Relaxed structures from a DFT study of interstitial H in amorphous In-Ga-Zn oxide (In:Ga:Zn = 2:1:1)

They can include metastable forms and reference structures, such as a clean host or a free molecule. Learned potentials proposed many of the starting structures, and made any amorphous part.

A periodic cell (Ga18HIn36O99Zn18, charge +1), relaxed in r2SCAN:
172
Lattice="13.1901 0 0 0 13.1901 0 0 0 13.1901" pbc="T T T"
O 12.989 12.898 0.031
O 1.953 1.349 0.101
O 4.279 6.542 0.118
In 7.051 2.069 0.201
O 6.481 4.096 0.153
O 11.042 1.809 0.324
O 1.315 10.303 0.311
O 2.836 4.279 0.413
O 9.998 11.456 0.439
Ga 9.352 4.886 0.544
In 5.701 11.557 0.597
O 11.164 4.984 0.692
In 9.83 9.496 0.743
Zn 4.704 4.454 0.804
O 4.726 2.296 1.009
O 4.241 10.06 1.026
Zn 7.212 7.308 1.065
O 11.85 8.812 1.126
Ga 1.958 2.904 1.168
O 8.712 3.214 1.207
O 0.147 3.296 1.171
O 1.979 7.093 1.523
In 3.85 8.115 1.629
Zn 12.426 1.589 1.655
In 0.589 11.834 1.661
O 8.299 5.814 1.871
Zn 9.85 1.832 1.956
O 8.533 8.526 2.025
O 4.452 12.836 1.993
O 7.099 1.106 2.115
O 7.147 11.325 2.113
Ga 5.252 1.249 2.41
O 5.828 7.875 2.484
In 12.011 4.587 2.574
O 9.764 0.075 2.744
In 7.435 4.03 2.711
O 5.469 4.668 2.814
Zn 6.923 9.539 2.841
Ga 8.001 12.797 2.839
O 13.153 0.349 2.897
O 2.464 2.49 2.87
O 12.307 10.921 2.921
O 11.241 2.715 3.048
Ga 12.082 9.107 2.982
O 2.02 11.282 2.994
Ga 3.59 12.077 3.429
In 9.14 7.009 3.473
In 1.689 6.724 3.561
O 3.1 8.319 3.568
O 0.538 4.952 3.688
O 10.824 5.855 3.757
O 0.018 7.99 3.87
In 11.423 12.615 3.932
Zn 1.35 1.328 3.955
O 5.155 1.987 4.043
In 3.798 3.621 4.001
In 5.327 6.497 4
O 10.538 8.599 4.038
O 4.73 10.825 4.196
O 8.318 3.021 4.261
O 3.418 5.63 4.351
O 2.709 0.016 4.693
Zn 10.245 2.762 4.749
O 7.417 9.797 4.702
O 7.56 12.986 4.653
O 7.424 6.619 4.787
Zn 1.268 11.622 4.766
Ga 3.737 9.382 4.876
Zn 9.345 9.742 5.083
In 11.863 7.09 5.23
In 6.804 1.969 5.297
O 10.322 11.341 5.301
O 10.691 0.923 5.427
O 4.836 7.944 5.535
O 0.648 2.108 5.558
In 0.327 4.13 5.614
In 6.241 11.467 5.555
O 12.913 12.28 5.642
O 2.36 10.284 5.697
O 3.186 2.991 5.939
O 11.477 3.699 5.971
O 5.982 3.901 6.077
In 6.928 8.417 6.247
In 9.168 12.934 6.235
O 5.255 0.072 6.296
O 0.29 6.105 6.302
Zn 12.406 1.115 6.369
Zn 7.372 5.297 6.441
In 3.317 0.91 6.533
O 10.408 6.477 6.618
O 12.109 8.727 6.815
In 11.884 10.835 6.791
O 8.864 9.08 6.946
O 7.81 1.334 7.013
O 5.539 9.982 6.997
Ga 4.436 3.74 7.079
O 8.769 4.154 7.081
Ga 10.516 4.73 7.131
O 7.653 11.784 7.219
In 4.223 7.22 7.402
O 6.501 6.793 7.512
Zn 0.493 7.604 7.518
O 2.326 8.272 7.736
In 2.139 10.553 7.674
Zn 10.26 7.945 7.794
O 10.422 11.964 7.937
O 3.93 5.248 7.99
O 2.481 12.749 7.977
In 6.341 0.085 8.051
O 4.509 2.167 8.093
O 12.663 1.126 8.265
O 0.155 10.934 8.406
In 8.234 2.713 8.538
In 8.743 10.48 8.566
O 11.24 4.459 8.831
Zn 0.605 12.944 8.843
O 9.956 1.656 8.98
In 5.3 10.051 9.069
Zn 7.122 7.286 9.317
O 4.56 8.086 9.27
O 10.57 9.319 9.297
Ga 10.106 13.081 9.383
In 11.858 2.547 9.513
O 9.064 7.016 9.471
O 3.106 10.416 9.509
O 0.372 7.899 9.56
O 7.238 9.32 9.622
O 5.43 12.104 9.562
O 6.702 1.414 9.668
Zn 12.519 9.692 9.704
O 8.031 4.246 9.832
Ga 4.986 2.221 9.876
Zn 4.418 5.404 9.858
O 8.614 12.13 9.899
In 2.528 8.317 9.964
In 3.3 12.461 10.133
In 9.866 5.16 10.336
H 2.048 5.552 10.431
Ga 10.037 8.118 10.637
O 1.261 12.817 10.648
O 5.133 3.825 10.664
O 2.754 6.178 10.67
O 5.897 6.477 10.733
O 3.805 1.199 10.786
O 11.015 0.191 10.983
O 11.212 6.755 11.042
Ga 13.003 6.79 11
In 7.102 12.889 11.111
O 13.148 2.264 11.224
O 10.664 3.314 11.254
In 6.892 4.765 11.452
Zn 7.485 9.46 11.627
O 12.242 10.027 11.619
O 0.45 5.198 11.673
O 3.552 8.8 11.79
Ga 10.153 1.628 11.946
Ga 0.74 0.778 11.96
O 8.388 1.264 12.007
Ga 5.037 7.599 11.988
O 9.259 8.866 12.056
O 6.743 11.102 12.091
O 8.755 5.524 12.162
O 0.835 7.776 12.194
In 11.438 11.839 12.314
O 3.634 11.95 12.257
In 12.347 3.752 12.544
O 5.944 0.36 12.761
In 3.907 0.856 12.847
O 6.496 8.278 12.813
Ga 3.048 10.312 12.825
In 2.097 6.09 12.914
Ga 13.156 9.144 13.003

A periodic cell (Ga18HIn36O99Zn18, charge +1), relaxed in HSE06:
172
Lattice="13.1901 0 0 0 13.1901 0 0 0 13.1901" pbc="T T T"
O 13.026 12.881 0.024
O 1.973 1.373 0.08
O 6.463 4.066 0.092
O 4.265 6.566 0.122
In 7.054 2.068 0.197
O 11.019 1.747 0.341
O 1.324 10.303 0.327
O 2.835 4.295 0.421
Ga 9.334 4.874 0.539
O 10.035 11.423 0.463
In 5.706 11.564 0.607
O 11.148 4.96 0.685
In 9.846 9.471 0.725
Zn 4.711 4.433 0.803
O 4.723 2.283 1.012
O 4.257 10.048 0.998
Zn 7.2 7.312 1.062
O 11.852 8.819 1.138
Ga 1.958 2.913 1.161
O 8.685 3.218 1.223
O 0.145 3.301 1.157
O 1.993 7.1 1.527
In 3.848 8.127 1.636
Zn 12.414 1.619 1.68
In 0.588 11.838 1.674
O 8.297 5.808 1.873
Zn 9.833 1.82 1.954
O 8.543 8.516 2.009
O 4.472 12.832 2.014
O 7.114 1.087 2.095
O 7.14 11.324 2.12
Ga 5.276 1.244 2.403
O 5.82 7.875 2.484
In 11.987 4.607 2.566
In 7.451 4.039 2.743
O 9.766 0.065 2.771
O 5.495 4.666 2.816
Zn 6.948 9.534 2.839
Ga 8.005 12.788 2.843
O 13.147 0.354 2.901
O 2.454 2.514 2.867
O 12.326 10.92 2.937
O 11.22 2.741 3.035
Ga 12.08 9.11 2.991
O 2.026 11.318 2.998
Ga 3.595 12.094 3.446
In 1.683 6.729 3.544
In 9.135 7.014 3.461
O 3.096 8.323 3.57
O 0.499 4.986 3.68
O 10.816 5.879 3.748
O 0.011 7.988 3.875
In 11.431 12.607 3.939
Zn 1.358 1.343 3.967
O 5.19 2 4.027
In 3.809 3.61 3.992
In 5.323 6.5 3.988
O 10.53 8.599 4.035
O 4.717 10.838 4.225
O 8.308 3.011 4.275
O 3.424 5.622 4.3
O 2.719 0.029 4.712
Zn 10.246 2.748 4.749
O 7.422 9.788 4.703
O 7.562 12.974 4.655
O 7.417 6.618 4.77
Zn 1.278 11.624 4.776
Ga 3.728 9.384 4.878
Zn 9.353 9.742 5.101
In 11.857 7.098 5.23
In 6.802 1.968 5.318
O 10.335 11.34 5.313
O 10.699 0.912 5.431
O 0.619 2.158 5.534
O 4.823 7.938 5.533
In 0.276 4.157 5.593
In 6.251 11.463 5.551
O 12.915 12.275 5.649
O 2.362 10.285 5.716
O 3.214 2.959 5.912
O 11.449 3.717 5.969
O 5.984 3.881 6.103
In 6.923 8.416 6.235
In 9.176 12.927 6.22
O 5.29 0.071 6.321
O 0.267 6.106 6.308
Zn 12.419 1.127 6.37
In 3.359 0.897 6.546
Zn 7.355 5.294 6.45
O 10.429 6.48 6.631
O 12.106 8.747 6.813
In 11.889 10.848 6.803
O 7.831 1.324 7.012
O 8.849 9.075 6.953
O 5.564 9.98 6.985
Ga 4.419 3.735 7.072
O 8.76 4.165 7.107
Ga 10.504 4.736 7.144
O 7.676 11.77 7.198
In 4.22 7.223 7.395
O 6.499 6.808 7.499
Zn 0.488 7.611 7.521
O 2.324 8.271 7.737
In 2.126 10.562 7.681
Zn 10.258 7.955 7.791
O 10.421 11.955 7.95
O 3.924 5.258 7.961
O 2.493 12.747 7.969
In 6.393 0.046 8.06
O 4.464 2.175 8.092
O 12.679 1.151 8.268
O 0.155 10.94 8.41
In 8.251 2.7 8.536
In 8.741 10.475 8.562
O 11.221 4.439 8.842
Zn 0.628 12.967 8.838
O 9.962 1.649 9.004
In 5.303 10.051 9.042
O 4.563 8.1 9.244
Zn 7.104 7.298 9.313
O 10.557 9.309 9.308
Ga 10.091 13.072 9.39
In 11.856 2.543 9.519
O 9.044 6.997 9.485
O 3.116 10.42 9.488
O 5.434 12.088 9.55
O 6.697 1.402 9.644
O 0.386 7.912 9.583
O 7.233 9.334 9.621
Zn 12.51 9.698 9.72
Zn 4.382 5.386 9.846
Ga 4.986 2.208 9.853
O 8.052 4.2 9.854
In 2.542 8.321 9.942
O 8.569 12.149 9.857
In 3.313 12.453 10.132
In 9.86 5.145 10.345
H 2.025 5.574 10.463
O 5.139 3.819 10.613
Ga 10.019 8.097 10.633
O 1.289 12.844 10.638
O 2.745 6.191 10.669
O 5.869 6.47 10.721
O 3.833 1.179 10.783
O 10.983 0.161 10.997
O 11.212 6.746 11.017
Ga 13.001 6.797 11.011
In 7.103 12.894 11.123
O 13.129 2.253 11.231
O 10.677 3.307 11.275
In 6.878 4.767 11.418
Zn 7.478 9.472 11.63
O 12.255 10.051 11.638
O 0.457 5.202 11.671
O 3.541 8.806 11.768
Ga 0.755 0.781 11.96
O 8.383 1.266 12.007
Ga 10.152 1.62 11.951
Ga 5.022 7.596 11.981
O 9.259 8.863 12.05
O 6.779 11.126 12.126
O 8.742 5.505 12.157
O 0.801 7.757 12.236
In 11.452 11.851 12.345
O 3.632 11.952 12.255
In 12.361 3.762 12.535
O 5.943 0.364 12.765
In 3.914 0.859 12.836
O 6.495 8.258 12.784
Ga 3.049 10.314 12.818
In 2.1 6.101 12.925
Ga 13.16 9.156 13.016

A periodic cell (Ga18HIn36O99Zn18, charge +1), relaxed in r2SCAN:
172
Lattice="13.1901 0 0 0 13.1901 0 0 0 13.1901" pbc="T T T"
O 12.937 12.87 0.041
O 1.952 1.324 0.143
In 7.069 2.067 0.201
O 6.496 4.079 0.163
O 4.372 6.478 0.246
O 11.115 1.915 0.293
O 2.845 4.222 0.324
O 1.259 10.307 0.323
O 9.979 11.476 0.378
Ga 9.304 4.925 0.569
In 5.696 11.557 0.608
O 11.119 5.043 0.735
In 9.777 9.519 0.708
Zn 4.707 4.488 0.811
O 4.725 2.301 1.022
Zn 7.107 7.34 1.012
O 11.8 8.838 1.108
O 4.201 10.127 1.112
Ga 1.961 2.922 1.181
O 8.722 3.228 1.223
O 0.15 3.332 1.182
O 1.994 7.074 1.465
In 3.868 8.121 1.572
Zn 12.435 1.646 1.714
In 0.539 11.806 1.689
Zn 9.859 1.854 1.947
O 8.235 5.841 1.859
O 8.485 8.535 1.979
O 4.453 12.844 2.001
O 7.096 1.121 2.124
O 7.152 11.343 2.124
Ga 5.247 1.255 2.421
O 5.822 7.91 2.501
In 11.975 4.633 2.61
O 9.77 0.097 2.721
In 7.41 4.044 2.71
O 5.446 4.668 2.843
Zn 6.91 9.556 2.847
Ga 8.003 12.815 2.845
O 13.139 0.349 2.9
O 2.454 2.513 2.884
O 12.26 10.918 2.937
Ga 12.037 9.102 2.961
O 1.991 11.276 3.01
O 11.238 2.736 3.052
Ga 3.582 12.046 3.41
In 1.682 6.731 3.496
In 9.086 7.037 3.452
O 3.13 8.288 3.541
O 0.51 4.978 3.693
O 10.767 5.878 3.769
O 13.18 7.98 3.827
In 11.406 12.619 3.941
Zn 1.361 1.319 3.953
In 3.797 3.622 4.037
In 5.269 6.53 3.993
O 10.503 8.609 4.023
O 5.138 1.976 4.059
O 4.712 10.813 4.213
O 8.309 3.031 4.256
O 3.377 5.624 4.352
O 2.704 0.001 4.688
O 7.414 9.804 4.706
O 7.573 12.988 4.663
Zn 10.226 2.757 4.75
O 7.388 6.63 4.778
Zn 1.277 11.624 4.798
Ga 3.718 9.357 4.875
Zn 9.338 9.749 5.096
In 11.847 7.116 5.228
In 6.798 1.978 5.29
O 10.318 11.348 5.313
O 10.688 0.928 5.438
O 0.628 2.124 5.531
In 0.309 4.142 5.612
O 4.803 7.935 5.575
In 6.244 11.466 5.556
O 2.333 10.246 5.706
O 12.911 12.29 5.656
O 3.183 2.964 5.973
O 11.451 3.707 5.963
O 5.959 3.891 6.085
In 6.912 8.421 6.247
O 5.248 0.05 6.293
O 0.235 6.096 6.324
In 9.168 12.938 6.26
Zn 12.427 1.092 6.352
Zn 7.337 5.307 6.415
In 3.318 0.882 6.533
O 10.356 6.507 6.58
O 12.125 8.72 6.811
In 11.89 10.817 6.787
O 8.854 9.091 6.949
O 7.784 1.336 7.004
O 5.555 10.003 6.995
Ga 4.433 3.714 7.116
O 8.733 4.168 7.077
Ga 10.47 4.765 7.079
O 7.663 11.801 7.259
O 6.499 6.792 7.507
In 4.251 7.187 7.473
Zn 0.519 7.571 7.538
In 2.149 10.5 7.692
Zn 10.222 7.931 7.806
O 2.352 8.24 7.782
O 10.451 11.961 7.943
O 3.92 5.208 8.043
O 2.477 12.729 7.979
In 6.315 0.089 8.052
O 4.546 2.121 8.107
O 12.735 1.172 8.261
O 0.159 10.919 8.406
In 8.209 2.704 8.513
In 8.757 10.474 8.585
O 11.21 4.497 8.778
Zn 0.607 12.91 8.826
O 9.942 1.62 8.902
In 5.321 10.07 9.066
Zn 7.083 7.282 9.336
O 4.622 8.135 9.296
O 10.57 9.293 9.299
In 11.785 2.581 9.367
Ga 10.138 13.069 9.39
O 9.047 7.004 9.461
O 3.111 10.412 9.521
O 0.385 7.864 9.559
O 7.256 9.329 9.617
O 5.439 12.109 9.59
O 6.72 1.376 9.692
Zn 12.528 9.633 9.682
Ga 4.996 2.168 9.899
O 8.08 4.146 9.891
Zn 4.255 5.289 9.959
In 2.564 8.293 10.032
O 8.702 12.09 9.976
In 3.301 12.434 10.151
In 9.864 5.161 10.317
Ga 10.023 8.097 10.643
O 1.239 12.777 10.648
O 5.123 3.757 10.706
O 5.913 6.393 10.671
O 3.743 1.198 10.787
O 11.11 0.241 10.957
H 0.965 2.811 11.032
O 3.101 6.441 10.963
O 11.217 6.728 11.013
Ga 13.022 6.715 10.961
In 7.146 12.854 11.13
O 0.173 2.278 11.214
O 10.791 3.256 11.172
In 6.883 4.746 11.447
O 0.427 5.103 11.638
Zn 7.381 9.379 11.627
O 12.237 10.002 11.591
Ga 10.191 1.621 11.945
Ga 4.85 7.429 11.881
O 3.514 8.878 11.881
Ga 0.802 0.632 12.046
O 8.441 1.24 12.038
O 9.198 8.822 12.049
O 8.773 5.481 12.142
O 6.782 11.085 12.137
O 0.758 7.708 12.213
In 11.425 11.801 12.249
O 3.594 11.991 12.292
In 12.272 3.82 12.62
O 5.961 0.37 12.743
O 6.336 8.202 12.717
In 2.129 6.056 12.84
In 3.926 0.882 12.855
Ga 3.019 10.353 12.888
Ga 13.131 9.11 12.992

A periodic cell (Ga18HIn36O99Zn18, charge +1), relaxed in HSE06:
172
Lattice="13.1901 0 0 0 13.1901 0 0 0 13.1901" pbc="T T T"
O 12.973 12.858 0.039
O 1.977 1.343 0.125
O 6.48 4.054 0.095
In 7.067 2.067 0.202
O 4.372 6.497 0.249
O 11.098 1.888 0.303
O 2.847 4.241 0.336
O 1.269 10.307 0.34
O 10.012 11.441 0.394
Ga 9.281 4.91 0.566
In 5.704 11.562 0.62
O 11.099 5.014 0.733
In 9.795 9.492 0.694
Zn 4.72 4.489 0.803
O 4.728 2.288 1.021
Zn 7.095 7.344 1.012
O 11.806 8.843 1.119
O 4.219 10.113 1.085
Ga 1.965 2.93 1.173
O 8.691 3.23 1.241
O 0.151 3.329 1.171
O 2.01 7.077 1.462
In 3.866 8.127 1.581
Zn 12.428 1.666 1.737
In 0.543 11.809 1.703
Zn 9.848 1.847 1.941
O 8.233 5.831 1.864
O 8.496 8.525 1.968
O 4.473 12.838 2.023
O 7.109 1.102 2.108
O 7.149 11.341 2.129
Ga 5.269 1.251 2.414
O 5.814 7.91 2.504
In 11.949 4.649 2.606
O 9.773 0.09 2.741
In 7.427 4.051 2.748
O 5.474 4.666 2.843
Zn 6.934 9.551 2.846
Ga 8.008 12.807 2.849
O 13.135 0.352 2.909
O 2.449 2.532 2.879
O 12.277 10.918 2.949
O 11.219 2.757 3.042
Ga 12.036 9.105 2.97
O 1.999 11.312 3.016
In 9.083 7.041 3.443
Ga 3.588 12.069 3.432
In 1.676 6.734 3.474
O 3.114 8.298 3.539
O 0.475 5.007 3.684
O 10.762 5.901 3.763
O 13.174 7.977 3.83
In 11.412 12.611 3.947
Zn 1.369 1.338 3.968
O 5.169 1.989 4.044
In 3.806 3.615 4.024
In 5.27 6.529 3.983
O 10.496 8.611 4.02
O 4.699 10.826 4.239
O 8.297 3.02 4.276
O 3.386 5.619 4.296
O 2.713 0.018 4.711
O 7.417 9.798 4.709
O 7.575 12.973 4.664
Zn 10.226 2.739 4.752
O 7.384 6.632 4.765
Zn 1.29 11.632 4.812
Ga 3.707 9.361 4.871
Zn 9.344 9.75 5.113
In 11.843 7.127 5.229
In 6.79 1.978 5.312
O 10.329 11.347 5.322
O 10.692 0.914 5.442
O 0.599 2.168 5.515
In 0.26 4.166 5.591
O 4.789 7.931 5.567
In 6.25 11.462 5.554
O 2.338 10.25 5.725
O 12.91 12.286 5.663
O 3.206 2.942 5.943
O 11.424 3.721 5.961
O 5.959 3.876 6.11
In 6.905 8.421 6.236
In 9.171 12.929 6.244
O 5.277 0.05 6.315
O 0.214 6.098 6.328
Zn 12.438 1.097 6.355
Zn 7.32 5.304 6.426
In 3.355 0.877 6.55
O 10.376 6.509 6.591
O 12.12 8.739 6.809
In 11.893 10.829 6.8
O 7.799 1.327 7.004
O 8.839 9.087 6.956
O 5.579 9.999 6.988
Ga 4.412 3.717 7.109
O 8.723 4.178 7.1
Ga 10.457 4.77 7.088
O 7.681 11.791 7.241
O 6.492 6.807 7.493
In 4.244 7.196 7.459
Zn 0.513 7.572 7.545
In 2.137 10.507 7.701
Zn 10.214 7.937 7.806
O 2.347 8.244 7.786
O 3.907 5.225 8.013
O 10.445 11.95 7.955
O 2.487 12.729 7.976
In 6.358 0.054 8.061
O 4.499 2.132 8.101
O 12.74 1.189 8.268
O 0.158 10.923 8.41
In 8.222 2.692 8.509
In 8.749 10.468 8.582
O 11.191 4.477 8.784
Zn 0.628 12.93 8.826
O 9.941 1.61 8.928
In 5.321 10.067 9.045
Zn 7.069 7.294 9.328
O 4.62 8.139 9.27
O 10.558 9.285 9.31
In 11.775 2.577 9.37
Ga 10.12 13.055 9.398
O 9.033 6.987 9.469
O 3.122 10.415 9.504
O 0.397 7.868 9.581
O 7.249 9.34 9.617
O 5.442 12.093 9.577
O 6.71 1.366 9.67
Zn 12.523 9.633 9.696
Ga 4.992 2.162 9.873
O 8.1 4.111 9.902
Zn 4.234 5.3 9.94
O 8.654 12.104 9.94
In 2.578 8.292 10.016
In 3.313 12.426 10.152
In 9.858 5.15 10.322
O 5.127 3.764 10.638
Ga 10.008 8.078 10.639
O 1.265 12.799 10.643
O 5.9 6.396 10.665
O 3.775 1.179 10.786
O 11.076 0.207 10.974
H 0.96 2.811 11.036
O 3.088 6.449 10.962
O 11.215 6.719 10.99
Ga 13.02 6.717 10.976
In 7.141 12.861 11.141
O 0.177 2.275 11.22
O 10.807 3.24 11.182
In 6.873 4.742 11.406
Zn 7.383 9.399 11.632
O 12.257 10.021 11.608
O 0.419 5.105 11.652
Ga 10.188 1.612 11.946
Ga 4.849 7.433 11.884
O 3.507 8.882 11.86
Ga 0.823 0.638 12.047
O 8.434 1.243 12.042
O 9.202 8.819 12.045
O 8.765 5.457 12.135
O 0.733 7.691 12.248
O 6.796 11.106 12.159
In 11.446 11.805 12.28
O 3.589 11.993 12.291
In 12.274 3.816 12.624
O 6.342 8.196 12.699
O 5.963 0.37 12.751
In 3.938 0.881 12.846
In 2.133 6.063 12.841
Ga 3.023 10.352 12.881
Ga 13.14 9.118 13.005

A periodic cell (Ga18HIn36O99Zn18, charge +1), relaxed in r2SCAN:
172
Lattice="13.1901 0 0 0 13.1901 0 0 0 13.1901" pbc="T T T"
O 1.942 1.393 0.092
O 6.534 4.118 0.107
O 12.973 12.961 0.054
In 7.023 2.085 0.215
O 4.386 6.498 0.242
O 11.042 1.922 0.296
H 11.239 5.98 0.325
O 1.265 10.332 0.316
O 2.854 4.283 0.44
O 10.052 11.479 0.432
Ga 9.1 4.865 0.53
In 5.694 11.568 0.587
O 11.042 5.092 0.672
In 9.789 9.529 0.699
Zn 4.748 4.513 0.814
O 4.777 2.319 1.007
Zn 7.095 7.35 1.001
O 11.806 8.75 1.083
O 4.205 10.14 1.114
Ga 1.935 2.94 1.178
O 0.099 3.335 1.181
O 8.688 3.223 1.292
O 1.978 7.127 1.451
Zn 12.419 1.55 1.612
In 3.875 8.138 1.565
In 0.568 11.832 1.672
O 8.197 5.827 1.877
Zn 9.837 1.817 1.951
O 8.501 8.52 1.958
O 4.45 12.86 1.997
O 7.107 1.096 2.115
O 7.148 11.328 2.109
Ga 5.262 1.257 2.418
O 5.83 7.916 2.494
In 12.028 4.546 2.649
O 9.773 0.066 2.728
O 5.47 4.671 2.839
Zn 6.922 9.552 2.835
Ga 8.005 12.791 2.833
O 13.141 0.352 2.894
O 2.449 2.481 2.863
In 7.43 4.045 2.853
Ga 12.051 9.081 2.936
O 12.27 10.896 2.877
O 11.217 2.705 3.034
O 2.003 11.289 3.007
In 9.101 7.033 3.434
Ga 3.595 12.056 3.408
In 1.7 6.733 3.483
O 3.15 8.29 3.539
O 0.567 4.947 3.693
O 10.819 5.888 3.67
O 0.006 7.97 3.816
In 11.426 12.586 3.921
Zn 1.366 1.301 3.956
O 5.163 2.009 4.041
In 3.783 3.624 3.991
In 5.283 6.534 3.982
O 10.518 8.589 4.01
O 4.722 10.818 4.21
O 8.316 2.959 4.322
O 3.394 5.628 4.321
O 7.575 12.963 4.649
O 2.733 0.003 4.703
O 7.424 9.777 4.697
Zn 10.247 2.724 4.769
O 7.411 6.581 4.759
Zn 1.306 11.615 4.802
Ga 3.738 9.355 4.875
Zn 9.35 9.723 5.091
In 11.871 7.09 5.208
In 6.768 1.905 5.347
O 10.342 11.316 5.296
O 10.715 0.898 5.421
O 0.652 2.097 5.547
In 6.248 11.457 5.545
In 0.381 4.123 5.635
O 4.822 7.927 5.571
O 12.922 12.259 5.63
O 2.349 10.232 5.706
O 3.178 2.997 5.929
O 11.498 3.726 5.913
O 6.004 3.847 6.149
In 6.923 8.412 6.248
In 9.191 12.903 6.225
O 5.313 0.109 6.305
O 0.279 6.092 6.302
Zn 12.444 1.06 6.351
Zn 7.372 5.281 6.442
In 3.338 0.9 6.549
O 10.403 6.473 6.572
O 12.126 8.703 6.796
In 11.907 10.805 6.785
O 8.873 9.06 6.94
O 7.857 1.286 7.023
O 5.543 9.997 6.989
Ga 4.418 3.736 7.095
O 8.794 4.15 7.066
Ga 10.537 4.732 7.097
O 7.681 11.738 7.195
O 6.521 6.784 7.502
In 4.255 7.205 7.475
Zn 0.523 7.566 7.529
In 2.162 10.499 7.692
Zn 10.261 7.918 7.786
O 2.349 8.243 7.792
O 10.448 11.941 7.936
O 3.905 5.231 8.018
O 2.496 12.716 7.97
In 6.405 0.024 8.074
O 4.447 2.15 8.091
O 12.68 1.085 8.25
O 0.169 10.903 8.398
In 8.246 2.698 8.504
In 8.772 10.46 8.569
O 11.275 4.466 8.798
Zn 0.626 12.904 8.835
O 9.983 1.663 8.97
In 5.324 10.062 9.067
Zn 7.119 7.27 9.328
O 4.613 8.141 9.299
O 10.582 9.29 9.298
Ga 10.123 13.084 9.359
In 11.886 2.544 9.456
O 9.093 6.996 9.45
O 0.354 7.859 9.54
O 3.11 10.408 9.529
O 7.271 9.318 9.604
O 5.447 12.095 9.589
O 6.698 1.404 9.654
Zn 12.533 9.654 9.693
O 8.079 4.195 9.825
O 8.591 12.175 9.835
Ga 4.966 2.168 9.857
Zn 4.22 5.292 9.938
In 2.55 8.303 10.046
In 3.301 12.428 10.156
In 9.888 5.15 10.307
O 5.909 6.405 10.642
Ga 10.033 8.1 10.646
O 5.095 3.759 10.666
O 1.246 12.758 10.658
O 3.769 1.175 10.781
O 10.999 0.193 10.981
O 3.099 6.449 10.964
Ga 13.023 6.756 10.974
O 11.212 6.742 11.129
In 7.132 12.888 11.134
O 13.182 2.221 11.159
O 10.706 3.319 11.222
In 6.861 4.733 11.369
Zn 7.386 9.394 11.614
O 12.237 10.027 11.601
O 0.399 5.199 11.768
Ga 0.772 0.758 11.944
Ga 10.15 1.642 11.915
Ga 4.86 7.436 11.864
O 3.536 8.891 11.878
O 8.39 1.289 12.033
O 9.204 8.843 12.041
O 8.744 5.525 12.111
O 6.843 11.11 12.15
O 0.818 7.787 12.157
In 11.481 11.842 12.288
O 3.626 11.99 12.3
In 12.397 3.657 12.488
O 5.94 0.37 12.747
O 6.343 8.214 12.699
In 2.141 6.077 12.848
In 3.907 0.899 12.85
Ga 3.026 10.36 12.883
Ga 13.145 9.133 12.986
